Relaxed structures: P-3m1 Ta2C(10-10) on R-3m CuInO2(01-12)

4 cells of Ta2C(10-10) on 3 of CuInO2(01-12), with [1-210] along [01-1-1]; the film is strained by +0.3% and −1.8% in the plane and +0.5% along its normal. The learned potential PET-MAD placed the film on the substrate, for up to three pairs of terminations. DFT then relaxed up to 6 Å on each side of the interface, with the rest of the substrate held and the rest of the film rigid, and the same atoms of each slab alone.

The interface (20 C, 27 Cu, 27 In, 54 O and 40 Ta atoms), relaxed in r2SCAN+rVV10:
168
Lattice="0 6.0915 0 -9.8979 0 0 0 0 50.4" pbc="T T F"
O -6.599 0.641 6.624
O -3.299 0.641 6.624
O 0 0.641 6.624
In -8.248 1.771 7.225
In -4.949 1.771 7.225
In -1.65 1.771 7.225
Cu -6.598 5.005 7.22
Cu -3.299 5.005 7.22
Cu 0 5.005 7.22
O -6.598 3.211 7.647
O -3.299 3.211 7.647
O 0.001 3.211 7.647
O -8.248 1.597 9.373
O -4.949 1.597 9.373
O -1.65 1.597 9.373
In -6.599 2.924 9.836
In -3.3 2.924 9.836
In 0 2.924 9.836
Cu -8.246 5.954 9.936
Cu -4.947 5.954 9.936
Cu -1.647 5.954 9.936
O -8.248 4.205 10.43
O -4.949 4.205 10.43
O -1.65 4.205 10.43
O -6.599 2.47 11.983
O -3.299 2.47 11.983
O 0 2.47 11.983
Cu -6.599 0.731 12.556
Cu -3.299 0.731 12.556
Cu 0 0.731 12.556
In -8.248 3.776 12.556
In -4.949 3.776 12.556
In -1.65 3.776 12.556
O -6.599 5.083 13.128
O -3.299 5.083 13.128
O 0 5.083 13.128
O -8.248 3.364 14.697
O -4.949 3.364 14.697
O -1.65 3.364 14.697
Cu -8.248 1.624 15.27
Cu -4.949 1.624 15.27
Cu -1.65 1.624 15.27
In -6.599 4.67 15.27
In -3.299 4.67 15.27
In 0 4.67 15.27
O -8.248 5.976 15.842
O -4.949 5.976 15.842
O -1.65 5.976 15.842
O -6.599 4.257 17.411
O -3.299 4.257 17.411
O 0 4.257 17.411
Cu -6.599 2.518 17.984
Cu -3.299 2.518 17.984
Cu 0 2.518 17.984
In -8.248 5.563 17.984
In -4.949 5.563 17.984
In -1.65 5.563 17.984
O -6.599 0.778 18.556
O -3.299 0.778 18.556
O 0 0.778 18.556
O -8.248 5.151 20.125
O -4.949 5.151 20.125
O -1.65 5.151 20.125
In -6.599 0.365 20.698
In -3.299 0.365 20.698
In 0 0.365 20.698
Cu -8.248 3.411 20.698
Cu -4.949 3.411 20.698
Cu -1.65 3.411 20.698
O -8.248 1.672 21.27
O -4.949 1.672 21.27
O -1.65 1.672 21.27
O -6.599 6.044 22.839
O -3.299 6.044 22.839
O 0 6.044 22.839
In -8.248 1.259 23.412
In -4.949 1.259 23.412
In -1.65 1.259 23.412
Cu -6.599 4.304 23.412
Cu -3.299 4.304 23.412
Cu 0 4.304 23.412
O -6.599 2.565 23.984
O -3.299 2.565 23.984
O 0 2.565 23.984
O -8.231 0.817 25.515
O -1.646 0.868 25.543
O -4.957 0.854 25.608
Cu -8.244 5.156 26.027
Cu -1.605 5.215 26.04
In -9.844 2.145 26.121
In -6.654 2.249 26.087
In -3.28 2.175 26.135
Cu -4.998 5.202 26.225
O -8.28 3.468 26.635
O -1.598 3.499 26.617
O -4.955 3.441 26.818
O -6.787 1.569 28.118
O -0.107 1.548 28.198
O -3.073 1.922 28.279
Cu -6.314 6.03 28.734
In -1.428 3.284 28.754
In -5.034 2.631 28.862
Cu -0.938 0.032 29.172
O -6.162 4.402 29.408
In -8.369 1.768 29.545
Cu -3.14 1.13 30.086
O -3.705 4.419 31.018
O -8.645 4.486 31.021
Ta -5.712 4.443 31.258
Ta -0.729 4.487 31.286
Ta -0.799 1.437 31.448
Ta -5.684 1.354 31.456
Ta -8.229 2.888 32.305
Ta -3.258 2.875 32.312
Ta -8.22 5.999 32.321
Ta -3.281 5.962 32.349
C -6.913 4.441 33.138
C -1.952 4.428 33.128
C -6.9 1.405 33.194
C -1.944 1.387 33.211
Ta -5.624 2.936 34.067
Ta -0.664 2.93 34.071
Ta -0.67 5.949 34.072
Ta -5.632 5.958 34.074
Ta -8.128 1.402 34.997
Ta -3.175 1.396 35.001
Ta -8.127 4.445 34.978
Ta -3.175 4.437 34.978
C -6.858 2.921 35.882
C -1.908 2.918 35.883
C -6.863 5.962 35.886
C -1.909 5.959 35.883
Ta -5.592 1.388 36.783
Ta -0.643 1.388 36.783
Ta -5.592 4.434 36.783
Ta -0.643 4.434 36.783
Ta -8.12 2.937 37.681
Ta -3.172 2.937 37.681
Ta -8.12 5.983 37.681
Ta -3.172 5.983 37.681
C -6.858 1.403 38.583
C -1.909 1.403 38.583
C -6.858 4.448 38.583
C -1.909 4.448 38.583
Ta -5.59 2.922 39.483
Ta -0.641 2.922 39.483
Ta -5.59 5.968 39.483
Ta -0.641 5.968 39.483
Ta -8.118 1.401 40.347
Ta -3.169 1.401 40.347
Ta -8.118 4.447 40.347
Ta -3.169 4.447 40.347
C -6.852 2.924 41.289
C -1.903 2.924 41.289
C -6.852 5.97 41.289
C -1.903 5.97 41.289
Ta -5.617 1.399 42.228
Ta -0.668 1.399 42.228
Ta -5.617 4.444 42.228
Ta -0.668 4.444 42.228
Ta -8.042 2.923 43.083
Ta -3.093 2.923 43.083
Ta -8.042 5.969 43.083
Ta -3.093 5.969 43.083
C -6.936 1.399 43.806
C -1.987 1.399 43.806
C -6.936 4.445 43.806
C -1.987 4.445 43.806

The strained slab of P-3m1 Ta2C(10-10) alone (20 C and 40 Ta atoms), relaxed in r2SCAN+rVV10:
60
Lattice="0 6.0915 0 -9.8979 0 0 0 0 25.6" pbc="T T F"
Ta -5.604 1.404 6.63
Ta -0.656 1.404 6.63
Ta -5.605 4.449 6.63
Ta -0.655 4.449 6.63
Ta -8.183 2.928 7.449
Ta -3.234 2.928 7.449
Ta -8.183 5.973 7.449
Ta -3.234 5.973 7.449
C -6.881 1.404 8.322
C -1.932 1.404 8.323
C -6.881 4.45 8.323
C -1.932 4.45 8.323
Ta -5.599 2.927 9.236
Ta -0.65 2.927 9.236
Ta -5.599 5.973 9.236
Ta -0.65 5.973 9.236
Ta -8.095 1.407 10.139
Ta -3.146 1.407 10.139
Ta -8.095 4.452 10.139
Ta -3.146 4.452 10.139
C -6.839 2.927 11.047
C -1.89 2.927 11.047
C -6.839 5.973 11.047
C -1.89 5.973 11.047
Ta -5.572 1.397 11.942
Ta -0.623 1.397 11.942
Ta -5.572 4.442 11.942
Ta -0.623 4.442 11.942
Ta -8.101 2.946 12.84
Ta -3.152 2.946 12.84
Ta -8.101 5.992 12.84
Ta -3.152 5.992 12.84
C -6.838 1.411 13.742
C -1.889 1.411 13.742
C -6.838 4.457 13.742
C -1.889 4.457 13.742
Ta -5.57 2.931 14.642
Ta -0.621 2.931 14.642
Ta -5.57 5.977 14.642
Ta -0.621 5.977 14.642
Ta -8.098 1.41 15.506
Ta -3.15 1.41 15.506
Ta -8.098 4.456 15.506
Ta -3.15 4.456 15.506
C -6.832 2.933 16.448
C -1.883 2.933 16.448
C -6.832 5.979 16.448
C -1.883 5.979 16.448
Ta -5.598 1.407 17.387
Ta -0.649 1.407 17.387
Ta -5.598 4.453 17.387
Ta -0.649 4.453 17.387
Ta -8.022 2.932 18.242
Ta -3.073 2.932 18.242
Ta -8.022 5.978 18.242
Ta -3.073 5.978 18.242
C -6.916 1.408 18.965
C -1.967 1.408 18.965
C -6.916 4.454 18.965
C -1.967 4.454 18.965

The interface (20 C, 27 Cu, 27 In, 54 O and 40 Ta atoms), relaxed in r2SCAN+rVV10:
168
Lattice="0 6.0915 0 -9.8979 0 0 0 0 50.4" pbc="T T F"
O -6.599 0.641 6.894
O -3.299 0.641 6.894
O 0 0.641 6.894
In -8.248 1.771 7.495
In -4.949 1.771 7.495
In -1.65 1.771 7.495
Cu -6.598 5.005 7.49
Cu -3.299 5.005 7.49
Cu 0 5.005 7.49
O -6.598 3.211 7.917
O -3.299 3.211 7.917
O 0.001 3.211 7.917
O -8.248 1.597 9.643
O -4.949 1.597 9.643
O -1.65 1.597 9.643
In -6.599 2.924 10.106
In -3.3 2.924 10.106
In 0 2.924 10.106
Cu -8.246 5.954 10.206
Cu -4.947 5.954 10.206
Cu -1.647 5.954 10.206
O -8.248 4.205 10.7
O -4.949 4.205 10.7
O -1.65 4.205 10.7
O -6.599 2.47 12.253
O -3.299 2.47 12.253
O 0 2.47 12.253
Cu -6.599 0.731 12.826
Cu -3.299 0.731 12.826
Cu 0 0.731 12.826
In -8.248 3.776 12.826
In -4.949 3.776 12.826
In -1.65 3.776 12.826
O -6.599 5.083 13.398
O -3.299 5.083 13.398
O 0 5.083 13.398
O -8.248 3.364 14.967
O -4.949 3.364 14.967
O -1.65 3.364 14.967
Cu -8.248 1.624 15.54
Cu -4.949 1.624 15.54
Cu -1.65 1.624 15.54
In -6.599 4.67 15.54
In -3.299 4.67 15.54
In 0 4.67 15.54
O -8.248 5.976 16.112
O -4.949 5.976 16.112
O -1.65 5.976 16.112
O -6.599 4.257 17.681
O -3.299 4.257 17.681
O 0 4.257 17.681
Cu -6.599 2.518 18.254
Cu -3.299 2.518 18.254
Cu 0 2.518 18.254
In -8.248 5.563 18.254
In -4.949 5.563 18.254
In -1.65 5.563 18.254
O -6.599 0.778 18.826
O -3.299 0.778 18.826
O 0 0.778 18.826
O -8.248 5.151 20.395
O -4.949 5.151 20.395
O -1.65 5.151 20.395
In -6.599 0.365 20.968
In -3.299 0.365 20.968
In 0 0.365 20.968
Cu -8.248 3.411 20.968
Cu -4.949 3.411 20.968
Cu -1.65 3.411 20.968
O -8.248 1.672 21.54
O -4.949 1.672 21.54
O -1.65 1.672 21.54
O -6.599 6.044 23.109
O -3.299 6.044 23.109
O 0 6.044 23.109
In -8.248 1.259 23.682
In -4.949 1.259 23.682
In -1.65 1.259 23.682
Cu -6.599 4.304 23.682
Cu -3.299 4.304 23.682
Cu 0 4.304 23.682
O -6.599 2.565 24.254
O -3.299 2.565 24.254
O 0 2.565 24.254
O -1.725 0.833 25.797
O -8.195 0.852 25.815
O -4.927 0.853 25.868
Cu -1.752 5.151 26.122
Cu -8.23 5.192 26.306
In -0.021 2.031 26.366
In -3.313 2.161 26.437
In -6.536 2.295 26.368
Cu -4.849 5.234 26.594
O -1.665 3.451 26.732
O -8.32 3.457 26.866
O -4.822 3.468 27.144
O -6.593 1.783 28.413
O -0.276 1.836 28.468
Cu -6.431 6.071 28.572
In -1.392 3.753 28.823
O -3.17 1.814 28.963
In -8.389 2.995 28.954
O -6.609 4.397 29.226
Cu -3.998 0.14 29.335
In -5.079 2.896 29.503
O -8.341 0.208 30.003
Cu -0.417 0.481 30.018
O -4.284 4.733 30.406
Ta -2.552 1.813 30.976
Ta -7.445 4.802 31.071
Ta -2.492 4.769 31.175
Ta -7.616 1.593 31.268
C -1.245 0.262 31.83
C -6.242 0.173 31.924
C -6.282 3.213 31.887
C -1.246 3.264 31.921
Ta -4.975 1.724 32.669
Ta -5.043 4.75 32.736
Ta -0.095 1.766 32.823
Ta -0.049 4.785 32.834
Ta -2.563 0.226 33.725
Ta -7.497 0.194 33.795
Ta -7.505 3.251 33.761
Ta -2.568 3.277 33.75
C -6.201 1.731 34.61
C -1.282 1.746 34.624
C -6.202 4.768 34.626
C -1.266 4.796 34.623
Ta -4.941 0.21 35.485
Ta -0.005 0.228 35.517
Ta -4.95 3.249 35.486
Ta -0.002 3.263 35.523
Ta -7.447 1.745 36.44
Ta -2.498 1.745 36.44
Ta -7.447 4.791 36.44
Ta -2.498 4.791 36.44
C -6.185 0.21 37.341
C -1.236 0.21 37.341
C -6.185 3.256 37.341
C -1.236 3.256 37.341
Ta -9.867 1.719 38.241
Ta -4.919 1.719 38.241
Ta -9.867 4.764 38.241
Ta -4.919 4.764 38.241
Ta -7.432 0.205 39.172
Ta -2.483 0.205 39.172
Ta -7.432 3.25 39.172
Ta -2.483 3.25 39.172
C -6.178 1.725 40.069
C -1.23 1.725 40.069
C -6.178 4.77 40.069
C -1.23 4.77 40.069
Ta -9.81 0.199 40.883
Ta -4.861 0.199 40.883
Ta -9.81 3.244 40.883
Ta -4.861 3.244 40.883
Ta -7.341 1.723 41.92
Ta -2.392 1.723 41.92
Ta -7.341 4.768 41.92
Ta -2.392 4.768 41.92
C -6.082 0.199 42.821
C -1.133 0.199 42.821
C -6.082 3.244 42.821
C -1.133 3.244 42.821
Ta -9.775 1.719 43.413
Ta -4.827 1.719 43.413
Ta -9.775 4.765 43.413
Ta -4.827 4.765 43.413

The strained slab of P-3m1 Ta2C(10-10) alone (20 C and 40 Ta atoms), relaxed in r2SCAN+rVV10:
60
Lattice="0 6.0915 0 -9.8979 0 0 0 0 25.6" pbc="T T F"
Ta -2.669 1.358 6.73
Ta -7.618 1.915 6.729
Ta -2.666 4.409 6.727
Ta -7.615 4.958 6.727
C -6.284 0.368 7.262
C -1.335 2.906 7.261
C -6.281 3.414 7.262
C -1.331 5.952 7.262
Ta -0.113 1.41 8.183
Ta -5.061 1.865 8.183
Ta -0.111 4.455 8.182
Ta -5.06 4.911 8.182
Ta -2.551 0.029 9.239
Ta -7.5 0.201 9.239
Ta -2.551 3.075 9.239
Ta -7.5 3.248 9.239
C -1.236 1.554 10.081
C -6.184 1.719 10.081
C -1.235 4.599 10.081
C -6.184 4.765 10.081
Ta -9.872 0.036 10.953
Ta -4.923 0.187 10.953
Ta -9.872 3.082 10.953
Ta -4.923 3.233 10.953
Ta -7.422 1.643 11.897
Ta -2.473 1.643 11.897
Ta -7.422 4.689 11.897
Ta -2.473 4.689 11.897
C -6.16 0.108 12.798
C -1.211 0.108 12.798
C -6.16 3.154 12.798
C -1.211 3.154 12.798
Ta -9.842 1.617 13.699
Ta -4.894 1.617 13.699
Ta -9.842 4.662 13.699
Ta -4.894 4.662 13.699
Ta -7.407 0.103 14.629
Ta -2.458 0.103 14.629
Ta -7.407 3.148 14.629
Ta -2.458 3.148 14.629
C -6.153 1.622 15.526
C -1.204 1.622 15.526
C -6.153 4.668 15.526
C -1.204 4.668 15.526
Ta -9.785 0.096 16.34
Ta -4.836 0.096 16.34
Ta -9.785 3.142 16.34
Ta -4.836 3.142 16.34
Ta -7.316 1.621 17.377
Ta -2.367 1.621 17.377
Ta -7.316 4.666 17.377
Ta -2.367 4.666 17.377
C -6.057 0.097 18.279
C -1.108 0.097 18.279
C -6.057 3.142 18.279
C -1.108 3.142 18.279
Ta -9.75 1.617 18.87
Ta -4.801 1.617 18.87
Ta -9.75 4.663 18.87
Ta -4.801 4.663 18.87

The interface (20 C, 27 Cu, 27 In, 54 O and 40 Ta atoms), relaxed in r2SCAN+rVV10:
168
Lattice="0 6.0915 0 -9.8979 0 0 0 0 50.4" pbc="T T F"
O -6.599 0.641 6.896
O -3.299 0.641 6.896
O 0 0.641 6.896
In -8.248 1.771 7.496
In -4.949 1.771 7.496
In -1.65 1.771 7.496
Cu -6.598 5.005 7.492
Cu -3.299 5.005 7.492
Cu 0 5.005 7.492
O -6.598 3.211 7.919
O -3.299 3.211 7.919
O 0.001 3.211 7.919
O -8.248 1.597 9.644
O -4.949 1.597 9.644
O -1.65 1.597 9.644
In -6.599 2.924 10.107
In -3.3 2.924 10.107
In 0 2.924 10.107
Cu -8.246 5.954 10.207
Cu -4.947 5.954 10.207
Cu -1.647 5.954 10.207
O -8.248 4.205 10.702
O -4.949 4.205 10.702
O -1.65 4.205 10.702
O -6.599 2.47 12.254
O -3.299 2.47 12.254
O 0 2.47 12.254
Cu -6.599 0.731 12.827
Cu -3.299 0.731 12.827
Cu 0 0.731 12.827
In -8.248 3.776 12.827
In -4.949 3.776 12.827
In -1.65 3.776 12.827
O -6.599 5.083 13.4
O -3.299 5.083 13.4
O 0 5.083 13.4
O -8.248 3.364 14.968
O -4.949 3.364 14.968
O -1.65 3.364 14.968
Cu -8.248 1.624 15.541
Cu -4.949 1.624 15.541
Cu -1.65 1.624 15.541
In -6.599 4.67 15.541
In -3.299 4.67 15.541
In 0 4.67 15.541
O -8.248 5.976 16.114
O -4.949 5.976 16.114
O -1.65 5.976 16.114
O -6.599 4.257 17.682
O -3.299 4.257 17.682
O 0 4.257 17.682
Cu -6.599 2.518 18.255
Cu -3.299 2.518 18.255
Cu 0 2.518 18.255
In -8.248 5.563 18.255
In -4.949 5.563 18.255
In -1.65 5.563 18.255
O -6.599 0.778 18.828
O -3.299 0.778 18.828
O 0 0.778 18.828
O -8.248 5.151 20.396
O -4.949 5.151 20.396
O -1.65 5.151 20.396
In -6.599 0.365 20.969
In -3.299 0.365 20.969
In 0 0.365 20.969
Cu -8.248 3.411 20.969
Cu -4.949 3.411 20.969
Cu -1.65 3.411 20.969
O -8.248 1.672 21.542
O -4.949 1.672 21.542
O -1.65 1.672 21.542
O -6.599 6.044 23.11
O -3.299 6.044 23.11
O 0 6.044 23.11
In -8.248 1.259 23.683
In -4.949 1.259 23.683
In -1.65 1.259 23.683
Cu -6.599 4.304 23.683
Cu -3.299 4.304 23.683
Cu 0 4.304 23.683
O -6.599 2.565 24.256
O -3.299 2.565 24.256
O 0 2.565 24.256
O -8.244 0.814 25.807
O -1.681 0.871 25.808
O -4.925 0.874 25.875
Cu -8.219 5.133 26.209
Cu -1.668 5.198 26.203
In -0.006 2.146 26.346
In -6.595 2.083 26.428
In -3.301 2.212 26.411
Cu -4.976 5.221 26.412
O -8.17 3.406 26.784
O -1.671 3.488 26.781
O -5.015 3.517 27.047
O -0.039 1.884 28.446
O -3.222 2.115 28.588
O -9.807 4.724 28.599
O -6.658 1.904 28.705
In -8.336 3.28 28.939
In -1.477 3.374 28.971
In -5.062 3.262 29.164
Cu -9.742 0.269 29.425
Cu -3.494 0.581 29.631
O -2.514 4.945 29.872
O -7.029 4.647 30.018
Cu -6.344 0.675 30.241
C -9.432 0.312 31.225
C -4.596 0.425 31.183
C -9.385 3.259 31.155
C -4.477 3.318 31.226
Ta -8.096 4.876 31.643
Ta -3.25 4.917 31.636
Ta -8.234 1.79 32.006
Ta -3.296 1.859 32.076
Ta -0.777 0.289 32.84
Ta -5.747 3.388 32.845
Ta -0.754 3.362 32.752
Ta -5.75 0.304 32.864
C -9.467 1.828 33.754
C -4.526 1.844 33.785
C -9.449 4.863 33.755
C -4.506 4.884 33.777
Ta -8.187 0.278 34.649
Ta -8.197 3.366 34.646
Ta -3.239 0.294 34.658
Ta -3.234 3.385 34.656
Ta -5.739 1.839 35.58
Ta -0.793 1.835 35.562
Ta -5.75 4.88 35.583
Ta -0.799 4.876 35.565
C -9.424 0.31 36.466
C -4.475 0.31 36.466
C -9.424 3.356 36.466
C -4.475 3.356 36.466
Ta -8.158 1.819 37.366
Ta -3.209 1.819 37.366
Ta -8.158 4.864 37.366
Ta -3.209 4.864 37.366
Ta -5.738 0.322 38.264
Ta -0.789 0.322 38.264
Ta -5.738 3.368 38.264
Ta -0.789 3.368 38.264
C -9.418 1.837 39.169
C -4.469 1.837 39.169
C -9.418 4.883 39.169
C -4.469 4.883 39.169
Ta -8.159 0.31 40.041
Ta -3.211 0.31 40.041
Ta -8.159 3.356 40.041
Ta -3.211 3.356 40.041
Ta -5.703 1.835 40.994
Ta -0.754 1.835 40.994
Ta -5.703 4.881 40.994
Ta -0.754 4.881 40.994
C -9.361 0.312 41.862
C -4.412 0.312 41.862
C -9.361 3.358 41.862
C -4.412 3.358 41.862
Ta -8.076 1.834 42.74
Ta -3.127 1.834 42.74
Ta -8.076 4.88 42.74
Ta -3.127 4.88 42.74
Ta -5.676 0.312 43.567
Ta -0.727 0.312 43.567
Ta -5.676 3.358 43.567
Ta -0.727 3.358 43.567

The strained slab of P-3m1 Ta2C(10-10) alone (20 C and 40 Ta atoms), relaxed in r2SCAN+rVV10:
60
Lattice="0 6.0915 0 -9.8979 0 0 0 0 25.6" pbc="T T F"
C -9.436 0.323 6.617
C -4.487 0.323 6.617
C -9.436 3.368 6.617
C -4.487 3.368 6.617
Ta -8.3 1.845 7.326
Ta -3.351 1.845 7.326
Ta -8.3 4.891 7.326
Ta -3.351 4.891 7.326
Ta -5.762 0.323 8.207
Ta -0.813 0.323 8.207
Ta -5.762 3.369 8.207
Ta -0.813 3.369 8.207
C -9.478 1.845 9.144
C -4.529 1.845 9.144
C -9.478 4.891 9.144
C -4.529 4.891 9.144
Ta -8.199 0.322 10.06
Ta -3.25 0.322 10.06
Ta -8.199 3.368 10.06
Ta -3.25 3.368 10.06
Ta -5.76 1.848 10.96
Ta -0.811 1.848 10.96
Ta -5.76 4.894 10.96
Ta -0.811 4.894 10.96
C -9.442 0.324 11.862
C -4.493 0.324 11.862
C -9.442 3.369 11.862
C -4.493 3.369 11.862
Ta -8.176 1.832 12.762
Ta -3.227 1.832 12.762
Ta -8.176 4.878 12.762
Ta -3.227 4.878 12.762
Ta -5.755 0.335 13.66
Ta -0.807 0.335 13.66
Ta -5.755 3.381 13.66
Ta -0.807 3.381 13.66
C -9.436 1.85 14.565
C -4.487 1.85 14.565
C -9.436 4.896 14.565
C -4.487 4.896 14.565
Ta -8.177 0.323 15.436
Ta -3.228 0.323 15.436
Ta -8.177 3.369 15.436
Ta -3.228 3.369 15.436
Ta -5.721 1.848 16.39
Ta -0.772 1.848 16.39
Ta -5.721 4.894 16.39
Ta -0.772 4.894 16.39
C -9.379 0.325 17.258
C -4.43 0.325 17.258
C -9.379 3.371 17.258
C -4.43 3.371 17.258
Ta -8.094 1.848 18.136
Ta -3.145 1.848 18.136
Ta -8.094 4.893 18.136
Ta -3.145 4.893 18.136
Ta -5.694 0.325 18.963
Ta -0.745 0.325 18.963
Ta -5.694 3.371 18.963
Ta -0.745 3.371 18.963
